Relaxed structures: P42/mnm TaO2(100) on I4/mcm Ta2B(001)

7 cells of TaO2(100) on 3 of Ta2B(001), with [01-1] along [010]; the film is strained by +4.8% and −3.7% in the plane and −1.2% along its normal. The learned potential PET-MAD placed the film on the substrate, for up to three pairs of terminations. DFT then relaxed up to 6 Å on each side of the interface, with the rest of the substrate held and the rest of the film rigid, and the same atoms of each slab alone.

The interface (30 B, 70 O and 95 Ta atoms), relaxed in r2SCAN+rVV10:
195
Lattice="5.7682 0 0 0 17.3046 0 0 0 38.4" pbc="T T F"
B 0.002 0.001 7.41
B 2.888 2.881 7.407
B 0.002 5.77 7.41
B 2.888 8.65 7.407
B 0.002 11.538 7.41
B 2.888 14.418 7.407
Ta 1.908 0.979 8.045
Ta 4.792 1.908 8.044
Ta 0.984 3.866 8.041
Ta 3.866 4.789 8.041
Ta 1.908 6.747 8.045
Ta 4.792 7.676 8.044
Ta 0.984 9.634 8.041
Ta 3.866 10.557 8.041
Ta 1.908 12.515 8.045
Ta 4.792 13.445 8.044
Ta 0.984 15.402 8.041
Ta 3.866 16.325 8.041
B 0.002 -0.002 9.239
B 2.887 2.885 9.238
B 0.002 5.767 9.239
B 2.887 8.653 9.238
B 0.002 11.535 9.239
B 2.887 14.421 9.238
Ta 3.855 0.969 10.484
Ta 0.97 1.915 10.484
Ta 4.799 3.854 10.484
Ta 1.915 4.799 10.483
Ta 3.855 6.737 10.484
Ta 0.97 7.684 10.484
Ta 4.799 9.623 10.484
Ta 1.915 10.568 10.483
Ta 3.855 12.505 10.484
Ta 0.97 13.452 10.484
Ta 4.799 15.391 10.484
Ta 1.915 16.336 10.483
B 0.002 -0.001 11.735
B 2.885 2.883 11.734
B 0.002 5.767 11.735
B 2.885 8.651 11.734
B 0.002 11.536 11.735
B 2.885 14.42 11.734
Ta 1.932 0.947 12.896
Ta 4.818 1.925 12.891
Ta 0.956 3.843 12.9
Ta 3.844 4.823 12.89
Ta 1.933 6.722 12.903
Ta 4.833 7.701 12.905
Ta 0.957 9.61 12.913
Ta 3.837 10.586 12.91
Ta 1.925 12.494 12.914
Ta 4.808 13.468 12.907
Ta 0.951 15.368 12.902
Ta 3.832 16.344 12.905
B 5.757 0.001 14.096
B 2.888 2.877 14.05
B 2.898 8.664 14.066
B 5.764 11.528 14.102
B 0.016 5.769 14.199
B 2.868 14.417 14.153
Ta 3.852 0.985 15.35
Ta 0.966 1.94 15.294
Ta 4.811 3.819 15.285
Ta 1.965 4.792 15.301
Ta 3.848 6.754 15.293
Ta 1.005 7.709 15.344
Ta 1.918 10.581 15.343
Ta 3.836 12.491 15.337
Ta 0.92 13.456 15.31
Ta 4.79 15.408 15.333
Ta 1.911 16.354 15.304
Ta 4.798 9.624 15.376
B 0.049 5.751 16.399
B 2.837 14.416 16.514
B 5.753 0.009 16.573
B 2.897 2.894 16.595
B 2.905 8.631 16.739
B 5.743 11.592 16.663
Ta 1.911 0.999 17.635
Ta 0.927 3.914 17.695
Ta 4.003 4.783 17.652
Ta 4.848 7.502 17.718
Ta 0.983 9.588 17.748
Ta 1.894 12.47 17.735
Ta 1.035 15.503 17.735
Ta 1.818 6.682 17.808
Ta 4.713 13.584 17.755
Ta 3.849 16.386 17.818
Ta 4.698 1.876 17.936
Ta 3.972 10.594 17.91
O 2.361 4.856 19.144
O 0.969 2.316 19.194
O 3.394 14.845 19.324
O 4.768 0.081 19.498
O 5.529 10.235 19.493
O 4.095 7.677 19.655
O 1.542 12.624 19.714
Ta 2.87 2.966 19.858
Ta 0.915 0.41 20.134
Ta 5.221 15.367 20.14
Ta 4.416 5.743 20.163
Ta 0.231 8.271 20.183
Ta 1.704 10.623 20.22
Ta 3.482 12.936 20.203
O 2.624 1.353 21.133
O 4.253 3.827 21.13
O 0.206 6.34 21.208
O 1.893 8.911 21.31
O 5.087 13.647 21.316
O 0.978 16.098 21.35
O 3.397 11.263 21.377
O 3.029 6.206 21.553
O 5.512 1.393 21.714
O 3.965 16.111 21.69
O 1.292 3.844 21.766
O 2.259 13.756 21.847
O 4.769 8.78 21.873
O 0.484 11.28 21.916
Ta 3.753 0.609 22.585
Ta 5.487 3.145 22.575
Ta 1.424 5.706 22.643
Ta 2.937 7.948 22.647
Ta 4.581 10.494 22.713
Ta 0.619 13.114 22.654
Ta 2.305 15.649 22.712
O 3.801 2.458 23.64
O 5.384 4.905 23.616
O 2.182 0.128 23.721
O 1.27 7.443 23.698
O 2.991 9.834 23.729
O 4.645 12.333 23.703
O 0.485 14.772 23.708
O 5.047 17.3 24.107
O 0.866 2.478 24.163
O 2.486 4.92 24.168
O 4.199 7.429 24.156
O 0.05 9.911 24.23
O 1.702 12.331 24.179
O 3.307 14.821 24.217
Ta 0.936 0.665 25.135
Ta 2.584 3.137 25.135
Ta 4.232 5.609 25.135
Ta 0.112 8.081 25.135
Ta 1.76 10.553 25.135
Ta 3.408 13.025 25.135
Ta 5.056 15.497 25.135
O 2.633 1.329 26.119
O 4.281 3.802 26.119
O 0.161 6.274 26.119
O 1.809 8.746 26.119
O 3.457 11.218 26.119
O 5.105 13.69 26.119
O 0.985 16.162 26.119
O 5.526 1.31 26.618
O 1.405 3.782 26.618
O 3.054 6.254 26.618
O 4.702 8.726 26.618
O 0.581 11.198 26.618
O 2.229 13.671 26.618
O 3.877 16.143 26.618
Ta 3.791 0.678 27.592
Ta 5.439 3.15 27.592
Ta 1.319 5.622 27.592
Ta 2.967 8.094 27.592
Ta 4.615 10.566 27.592
Ta 0.495 13.038 27.592
Ta 2.143 15.511 27.592
O 1.956 0.105 28.501
O 3.604 2.577 28.501
O 5.252 5.049 28.501
O 1.132 7.521 28.501
O 2.78 9.993 28.501
O 4.428 12.465 28.501
O 0.308 14.937 28.501
O 4.687 0.188 29.347
O 0.567 2.66 29.347
O 2.215 5.132 29.347
O 3.863 7.604 29.347
O 5.511 10.076 29.347
O 1.391 12.548 29.347
O 3.039 15.021 29.347
Ta 0.835 0.721 29.906
Ta 2.483 3.193 29.906
Ta 4.131 5.665 29.906
Ta 0.011 8.137 29.906
Ta 1.659 10.609 29.906
Ta 3.307 13.081 29.906
Ta 4.955 15.553 29.906
O 2.106 1.652 31.037
O 3.754 4.124 31.037
O 5.402 6.596 31.037
O 1.282 9.068 31.037
O 2.93 11.54 31.037
O 4.578 14.012 31.037
O 0.458 16.484 31.037

The strained slab of P42/mnm TaO2(100) alone (70 O and 35 Ta atoms), relaxed in r2SCAN+rVV10:
105
Lattice="5.7682 0 0 0 17.3046 0 0 0 25.6" pbc="T T F"
O 3.238 4.407 6.875
O 5.642 16.835 6.928
O 1.612 2.212 6.965
O 4.825 7.244 7.041
O 2.204 12.001 7.001
O 4.1 14.532 6.963
O 0.497 9.603 7.207
Ta 4.347 5.586 7.831
Ta 1.069 0.644 7.856
Ta 3.585 12.997 7.904
Ta 2.93 2.979 8.312
Ta 1.684 10.614 8.252
Ta 5.403 15.348 8.312
Ta 0.31 8 8.433
O 2.908 1.01 8.67
O 0.381 5.981 8.672
O 5.387 13.37 8.727
O 1.486 16.17 8.675
O 4.736 3.841 8.751
O 2.176 8.802 8.831
O 3.576 11.159 8.996
O 3.215 6.131 9.222
O 5.767 1.242 9.277
O 2.563 13.681 9.314
O 1.679 3.67 9.485
O 4.204 16.082 9.501
O 4.847 8.664 9.632
O 0.595 11.198 9.638
Ta 4.009 0.799 10.378
Ta 5.473 2.98 10.405
Ta 1.482 5.676 10.365
Ta 2.967 7.821 10.411
Ta 0.777 13.246 10.392
Ta 2.23 15.416 10.405
Ta 4.446 10.745 10.78
O 2.209 0.043 11.32
O 5.479 4.927 11.332
O 2.838 9.688 11.323
O 4.771 12.614 11.3
O 3.824 2.493 11.524
O 1.292 7.382 11.51
O 0.587 14.961 11.521
O 5.092 0.022 11.885
O 0.962 2.482 11.88
O 2.628 4.937 11.855
O 4.218 7.414 11.91
O 1.71 12.409 11.922
O 3.436 14.887 11.907
O 0.005 9.959 11.964
Ta 1.011 0.675 12.887
Ta 2.659 3.148 12.887
Ta 4.307 5.62 12.887
Ta 0.187 8.092 12.887
Ta 1.835 10.564 12.887
Ta 3.483 13.036 12.887
Ta 5.131 15.508 12.887
O 2.708 1.34 13.87
O 4.356 3.813 13.87
O 0.236 6.285 13.87
O 1.884 8.757 13.87
O 3.532 11.229 13.87
O 5.18 13.701 13.87
O 1.06 16.173 13.87
O 5.6 1.321 14.369
O 1.48 3.793 14.369
O 3.128 6.265 14.369
O 4.776 8.737 14.369
O 0.656 11.209 14.369
O 2.304 13.681 14.369
O 3.952 16.154 14.369
Ta 3.865 0.689 15.343
Ta 5.513 3.161 15.343
Ta 1.393 5.633 15.343
Ta 3.041 8.105 15.343
Ta 4.689 10.577 15.343
Ta 0.569 13.049 15.343
Ta 2.217 15.521 15.343
O 2.03 0.116 16.253
O 3.679 2.588 16.253
O 5.327 5.06 16.253
O 1.206 7.532 16.253
O 2.855 10.004 16.253
O 4.503 12.476 16.253
O 0.383 14.948 16.253
O 4.762 0.199 17.098
O 0.641 2.671 17.098
O 2.289 5.143 17.098
O 3.938 7.615 17.098
O 5.586 10.087 17.098
O 1.466 12.559 17.098
O 3.114 15.031 17.098
Ta 0.91 0.731 17.657
Ta 2.558 3.204 17.657
Ta 4.206 5.676 17.657
Ta 0.086 8.148 17.657
Ta 1.734 10.62 17.657
Ta 3.382 13.092 17.657
Ta 5.03 15.564 17.657
O 2.18 1.663 18.788
O 3.828 4.135 18.788
O 5.476 6.607 18.788
O 1.356 9.079 18.788
O 3.004 11.551 18.788
O 4.652 14.023 18.788
O 0.532 16.495 18.788

The interface (30 B, 70 O and 95 Ta atoms), relaxed in r2SCAN+rVV10:
195
Lattice="5.7682 0 0 0 17.3046 0 0 0 38.4" pbc="T T F"
B 2.886 2.882 7.354
B 2.886 8.65 7.354
B 2.886 14.418 7.354
Ta 1.904 0.962 7.989
Ta 4.807 1.903 7.987
Ta 0.965 3.869 7.989
Ta 3.872 4.804 7.986
Ta 1.904 6.731 7.989
Ta 4.807 7.671 7.987
Ta 0.965 9.637 7.989
Ta 3.872 10.572 7.986
Ta 1.904 12.499 7.989
Ta 4.807 13.44 7.987
Ta 0.965 15.405 7.989
Ta 3.872 16.34 7.986
B 2.889 2.885 9.136
B 2.889 8.653 9.136
B 2.889 14.421 9.136
B 0.002 -0.001 9.243
B 0.002 5.767 9.243
B 0.002 11.536 9.243
Ta 3.853 0.982 10.403
Ta 0.986 1.918 10.404
Ta 4.785 3.852 10.405
Ta 1.918 4.785 10.404
Ta 3.853 6.751 10.403
Ta 0.986 7.686 10.404
Ta 4.785 9.62 10.405
Ta 1.918 10.553 10.404
Ta 3.853 12.519 10.403
Ta 0.986 13.454 10.404
Ta 4.785 15.389 10.405
Ta 1.918 16.321 10.404
B 0.002 -0.001 11.591
B 0.002 5.767 11.591
B 0.002 11.536 11.591
B 2.885 2.883 11.7
B 2.885 8.651 11.7
B 2.885 14.419 11.7
Ta 1.922 0.962 12.845
Ta 4.806 1.922 12.845
Ta 0.962 3.846 12.845
Ta 3.846 4.806 12.845
Ta 1.922 6.731 12.845
Ta 4.806 7.69 12.845
Ta 0.962 9.615 12.845
Ta 3.846 10.574 12.845
Ta 1.922 12.499 12.845
Ta 4.806 13.458 12.845
Ta 0.962 15.383 12.845
Ta 3.846 16.342 12.845
B 2.878 8.652 13.933
B 2.883 2.875 13.963
B 2.892 14.434 13.958
B 0.01 -0.001 14.096
B 5.749 5.773 14.245
B 0.006 11.534 14.208
Ta 1.955 10.536 15.245
Ta 0.984 13.506 15.228
Ta 3.866 0.978 15.292
Ta 0.971 1.942 15.273
Ta 4.773 3.814 15.285
Ta 1.955 4.791 15.252
Ta 3.771 6.768 15.282
Ta 0.972 7.731 15.259
Ta 4.747 9.595 15.275
Ta 3.824 12.541 15.251
Ta 4.794 15.384 15.282
Ta 1.931 16.329 15.291
B 5.752 5.769 16.312
B 0.011 11.53 16.322
B 0.021 0.001 16.575
B 2.904 2.888 16.586
B 2.923 14.422 16.622
B 2.831 8.651 16.692
Ta 1.975 12.452 17.526
Ta 4.837 7.704 17.595
Ta 1.991 0.926 17.668
Ta 0.912 3.848 17.669
Ta 3.887 10.547 17.711
Ta 4.899 13.374 17.739
Ta 0.953 15.371 17.739
Ta 3.961 16.302 17.739
Ta 3.875 4.882 17.787
Ta 0.915 9.741 17.781
Ta 4.755 1.862 17.855
Ta 1.724 6.701 17.874
B 2.859 2.94 18.33
B 2.889 8.643 18.528
B 2.886 14.24 18.586
O 2.493 15.438 19.33
O 0.022 3.054 19.504
O 1.511 0.559 19.647
O 0.473 10.37 19.728
O 4.827 12.695 19.689
O 4.073 5.221 19.803
O 1.815 6.435 19.843
Ta 0.246 5.119 20.12
Ta 0.932 12.306 20.08
Ta 1.825 2.447 20.178
Ta 3.708 7.217 20.207
Ta 2.353 9.805 20.327
Ta 4.724 14.717 20.293
Ta 3.343 17.109 20.305
O 0.764 14.079 21.206
O 3.368 1.671 21.317
O 1.703 4.17 21.3
O 4.053 8.932 21.327
O 2.469 11.655 21.312
O 5.04 16.414 21.338
O 5.513 6.694 21.388
O 0.556 1.751 21.791
O 1.23 9.014 21.835
O 3.566 14.019 21.829
O 5.503 11.637 21.863
O 2.1 16.466 21.9
O 4.617 4.125 21.96
O 2.783 6.564 22.109
Ta 4.603 2.189 22.738
Ta 2.986 4.711 22.703
Ta 5.167 9.839 22.66
Ta 3.752 12.086 22.706
Ta 1.907 14.691 22.718
Ta 0.311 17.302 22.727
Ta 1.013 7.269 22.751
O 2.74 3.046 23.737
O 1.063 5.502 23.728
O 1.908 12.951 23.731
O 0.325 15.362 23.746
O 4.435 0.463 23.815
O 5.243 7.979 23.799
O 3.58 10.414 23.82
O 0.703 10.399 24.227
O 3.154 15.358 24.245
O 1.545 0.5 24.25
O 5.574 3.014 24.3
O 3.93 5.471 24.304
O 2.286 7.958 24.288
O 4.759 12.925 24.255
Ta 1.552 2.331 25.216
Ta 5.672 4.803 25.216
Ta 4.024 7.275 25.216
Ta 2.376 9.747 25.216
Ta 0.728 12.22 25.216
Ta 4.848 14.692 25.216
Ta 3.2 17.164 25.216
O 3.249 1.666 26.2
O 1.601 4.138 26.2
O 5.721 6.611 26.2
O 4.073 9.083 26.2
O 2.425 11.555 26.2
O 0.777 14.027 26.2
O 4.897 16.499 26.2
O 0.373 1.686 26.698
O 4.493 4.158 26.698
O 2.845 6.63 26.698
O 1.197 9.102 26.698
O 5.317 11.574 26.698
O 3.669 14.046 26.698
O 2.021 16.518 26.698
Ta 4.407 2.318 27.672
Ta 2.759 4.79 27.672
Ta 1.111 7.262 27.672
Ta 5.231 9.734 27.672
Ta 3.583 12.206 27.672
Ta 1.935 14.678 27.672
Ta 0.287 17.15 27.672
O 4.22 0.419 28.582
O 2.572 2.891 28.582
O 0.924 5.363 28.582
O 5.044 7.835 28.582
O 3.396 10.307 28.582
O 1.748 12.779 28.582
O 0.1 15.252 28.582
O 1.183 0.336 29.427
O 5.303 2.808 29.427
O 3.655 5.28 29.427
O 2.007 7.752 29.427
O 0.359 10.224 29.427
O 4.479 12.696 29.427
O 2.831 15.168 29.427
Ta 1.451 2.275 29.986
Ta 5.571 4.747 29.986
Ta 3.923 7.22 29.986
Ta 2.275 9.692 29.986
Ta 0.627 12.164 29.986
Ta 4.747 14.636 29.986
Ta 3.099 17.108 29.986
O 2.722 1.344 31.117
O 1.073 3.816 31.117
O 5.194 6.288 31.117
O 3.546 8.76 31.117
O 1.898 11.232 31.117
O 0.249 13.704 31.117
O 4.37 16.177 31.117

The interface (30 B, 70 O and 95 Ta atoms), relaxed in r2SCAN+rVV10:
195
Lattice="5.7682 0 0 0 17.3046 0 0 0 38.4" pbc="T T F"
Ta 3.847 0.958 7.668
Ta 0.962 1.921 7.667
Ta 4.809 3.846 7.671
Ta 1.923 4.812 7.668
Ta 3.847 6.726 7.668
Ta 0.962 7.689 7.667
Ta 4.809 9.614 7.671
Ta 1.923 10.58 7.668
Ta 3.847 12.494 7.668
Ta 0.962 13.457 7.667
Ta 4.809 15.383 7.671
Ta 1.923 16.348 7.668
B 0.003 -0.001 8.808
B 2.885 2.882 8.805
B 0.003 5.767 8.808
B 2.885 8.65 8.805
B 0.003 11.535 8.808
B 2.885 14.419 8.805
Ta 1.903 0.982 10.042
Ta 4.787 1.903 10.043
Ta 0.983 3.865 10.042
Ta 3.867 4.787 10.043
Ta 1.903 6.75 10.042
Ta 4.787 7.672 10.043
Ta 0.983 9.633 10.042
Ta 3.867 10.556 10.043
Ta 1.903 12.518 10.042
Ta 4.787 13.44 10.043
Ta 0.983 15.401 10.042
Ta 3.867 16.324 10.043
B 0.001 -0.002 11.276
B 2.885 2.883 11.278
B 0.001 5.767 11.276
B 2.885 8.651 11.278
B 0.001 11.535 11.276
B 2.885 14.419 11.278
Ta 3.846 0.962 12.48
Ta 0.962 1.922 12.48
Ta 4.806 3.846 12.48
Ta 1.922 4.806 12.48
Ta 3.846 6.731 12.48
Ta 0.962 7.69 12.48
Ta 4.806 9.615 12.48
Ta 1.922 10.574 12.48
Ta 3.846 12.499 12.48
Ta 0.962 13.458 12.48
Ta 4.806 15.383 12.48
Ta 1.922 16.342 12.48
B 5.752 5.737 13.617
B 0.014 11.548 13.621
B 0.009 0.017 13.704
B 2.879 2.888 13.662
B 2.894 14.429 13.668
B 2.88 8.644 13.826
Ta 1.935 0.986 14.941
Ta 1.869 6.675 14.883
Ta 4.816 7.645 14.878
Ta 0.931 9.621 14.854
Ta 3.856 10.599 14.871
Ta 1.943 12.522 14.903
Ta 4.802 13.46 14.898
Ta 0.996 15.396 14.922
Ta 3.846 16.365 14.917
Ta 4.798 1.928 14.979
Ta 0.936 3.842 14.971
Ta 3.849 4.798 14.962
B 2.876 8.656 15.799
B 0.063 11.527 16.11
B 2.882 14.421 16.22
B 0.039 17.296 16.244
B 2.893 2.929 16.295
B 5.666 5.77 16.328
Ta 4.929 15.293 17.146
Ta 0.915 7.737 17.216
Ta 3.745 6.87 17.259
Ta 2.013 10.485 17.277
Ta 4.75 9.651 17.405
Ta 3.893 12.515 17.353
Ta 1.948 16.325 17.418
Ta 3.848 0.922 17.539
Ta 0.963 1.867 17.468
Ta 1.886 4.904 17.464
Ta 1.045 13.339 17.501
Ta 4.793 3.899 17.621
B 0.033 11.472 17.834
B 2.863 2.888 18.028
B 5.582 5.971 18.225
B 3.113 14.49 18.198
B 0.013 17.121 18.173
B 2.572 8.617 18.6
O 0.087 2.91 19.262
O 2.46 15.263 19.334
O 3.477 7.762 19.351
O 1.826 5.126 19.543
O 4.976 9.796 19.523
O 0.935 12.984 19.645
Ta 5.628 7.979 19.716
O 3.851 0.573 19.756
Ta 0.89 10.875 19.813
Ta 4.426 15.944 19.766
Ta 3.707 5.751 19.858
Ta 0.044 0.982 20.035
Ta 2.017 3.243 19.964
Ta 2.794 13.243 20.056
O 1.192 9.047 20.91
O 4.428 14.112 20.944
O 3.637 3.996 21.019
O 5.219 6.454 21.044
O 2.669 11.472 20.975
O 1.769 1.581 21.113
O 0.178 16.518 21.11
O 5.472 11.521 21.538
O 0.736 4.007 21.624
O 2.519 6.461 21.55
O 1.664 13.981 21.718
O 3.064 16.41 21.704
O 4.767 1.683 21.792
O 3.928 9.016 21.767
Ta 3.057 0.882 22.425
Ta 2.182 8.207 22.42
Ta 3.872 10.754 22.428
Ta 5.617 13.391 22.383
Ta 4.851 3.539 22.486
Ta 0.719 5.957 22.45
Ta 1.315 15.748 22.545
O 2.214 10.137 23.449
O 3.853 12.62 23.418
O 1.455 0.357 23.506
O 3.048 2.732 23.465
O 4.682 5.227 23.489
O 0.555 7.726 23.5
O 5.342 14.969 23.499
O 0.952 12.621 23.948
O 4.232 0.284 23.987
O 0.103 2.773 24.042
O 1.755 5.215 24.01
O 3.421 7.705 24.003
O 5.081 10.195 23.978
O 2.51 15.159 24.085
Ta 0.195 0.948 24.939
Ta 1.843 3.42 24.939
Ta 3.491 5.893 24.939
Ta 5.139 8.365 24.939
Ta 1.019 10.837 24.939
Ta 2.667 13.309 24.939
Ta 4.315 15.781 24.939
O 1.892 1.613 25.923
O 3.54 4.085 25.923
O 5.188 6.557 25.923
O 1.068 9.029 25.923
O 2.716 11.502 25.923
O 4.364 13.974 25.923
O 0.244 16.446 25.923
O 4.784 1.594 26.422
O 0.664 4.066 26.422
O 2.312 6.538 26.422
O 3.96 9.01 26.422
O 5.608 11.482 26.422
O 1.488 13.954 26.422
O 3.136 16.426 26.422
Ta 3.05 0.962 27.395
Ta 4.697 3.434 27.395
Ta 0.577 5.906 27.395
Ta 2.225 8.378 27.395
Ta 3.873 10.85 27.395
Ta 5.522 13.322 27.395
Ta 1.401 15.794 27.395
O 1.215 0.389 28.305
O 2.863 2.861 28.305
O 4.511 5.333 28.305
O 0.391 7.805 28.305
O 2.039 10.277 28.305
O 3.687 12.749 28.305
O 5.335 15.221 28.305
O 3.946 0.472 29.151
O 5.594 2.944 29.151
O 1.474 5.416 29.151
O 3.122 7.888 29.151
O 4.77 10.36 29.151
O 0.65 12.832 29.151
O 2.298 15.304 29.151
Ta 0.094 1.004 29.71
Ta 1.742 3.476 29.71
Ta 3.39 5.948 29.71
Ta 5.038 8.421 29.71
Ta 0.918 10.893 29.71
Ta 2.566 13.365 29.71
Ta 4.214 15.837 29.71
O 1.364 1.935 30.84
O 3.012 4.408 30.84
O 4.66 6.88 30.84
O 0.54 9.352 30.84
O 2.188 11.824 30.84
O 3.837 14.296 30.84
O 5.484 16.768 30.84
